Relaxed crystal structures

RbNa7Co2O6 (C2/m), relaxed in r2SCAN:
{"group": "C2/m", "cell": {"a": 10.603, "b": 4.408, "c": 10.611, "beta": 91.56}, "sites": [["Rb", "2a", 0, 0, 0], ["Na", "2d", 0, 0.5, 0.5], ["Na", "4i", 0.1408, 0, 0.7193], ["Na", "4i", 0.2326, 0, 0.4056], ["Na", "4i", 0.2738, 0, 0.1066], ["Co", "4i", 0.4153, 0, 0.7626], ["O", "4i", 0.3095, 0, 0.8934], ["O", "4i", 0.3213, 0, 0.6062], ["O", "4i", 0.418, 0, 0.2736]]}

Na2ZnCoO4 (Pc), relaxed in r2SCAN:
{"group": "Pn", "cell": {"a": 7.111, "b": 5.648, "c": 5.332, "beta": 90.13}, "sites": [["Co", "2a", 0.128, 0.8174, 0], ["Zn", "2a", 0.3737, 0.3186, -0.0032], ["Na", "2a", 0.6246, 0.8287, -0.0161], ["Na", "2a", 0.881, 0.3234, -0.0141], ["O", "2a", 0.0992, 0.7932, 0.3328], ["O", "2a", 0.4185, 0.2945, 0.3574], ["O", "2a", 0.1564, 0.1249, 0.9173], ["O", "2a", 0.3355, 0.6515, 0.9162]]}

Na4AgTeO6 (C2/m), relaxed in r2SCAN:
{"group": "C2/m", "cell": {"a": 5.842, "b": 9.716, "c": 5.772, "beta": 115.03}, "sites": [["Te", "2a", 0, 0, 0], ["Na", "4g", 0, 0.3375, 0], ["Ag", "2d", 0, 0.5, 0.5], ["Na", "4h", 0, 0.1695, 0.5], ["O", "4i", 0.8074, 0, 0.1945], ["O", "8j", 0.2276, 0.1412, 0.2315]]}

Na4AuTeO6 (C2/m), relaxed in r2SCAN:
{"group": "C2/m", "cell": {"a": 5.961, "b": 9.629, "c": 5.871, "beta": 115.96}, "sites": [["Te", "2a", 0, 0, 0], ["Na", "4g", 0, 0.3399, 0], ["Au", "2d", 0, 0.5, 0.5], ["Na", "4h", 0, 0.1678, 0.5], ["O", "4i", 0.8124, 0, 0.1893], ["O", "8j", 0.227, 0.142, 0.232]]}

Na4CuTeO6 (C2/m), relaxed in r2SCAN:
{"group": "C2/m", "cell": {"a": 5.814, "b": 9.642, "c": 5.788, "beta": 118.63}, "sites": [["Te", "2a", 0, 0, 0], ["Na", "4g", 0, 0.3352, 0], ["Cu", "2d", 0, 0.5, 0.5], ["Na", "4h", 0, 0.1708, 0.5], ["O", "4i", 0.8126, 0, 0.191], ["O", "8j", 0.2499, 0.137, 0.25]]}

Na4AgWO6 (C2/m), relaxed in r2SCAN:
{"group": "C2/m", "cell": {"a": 5.757, "b": 9.73, "c": 5.695, "beta": 114.56}, "sites": [["W", "2a", 0, 0, 0], ["Na", "4g", 0, 0.3367, 0], ["Ag", "2d", 0, 0.5, 0.5], ["Na", "4h", 0, 0.1715, 0.5], ["O", "4i", 0.8059, 0, 0.1967], ["O", "8j", 0.2246, 0.1424, 0.2277]]}
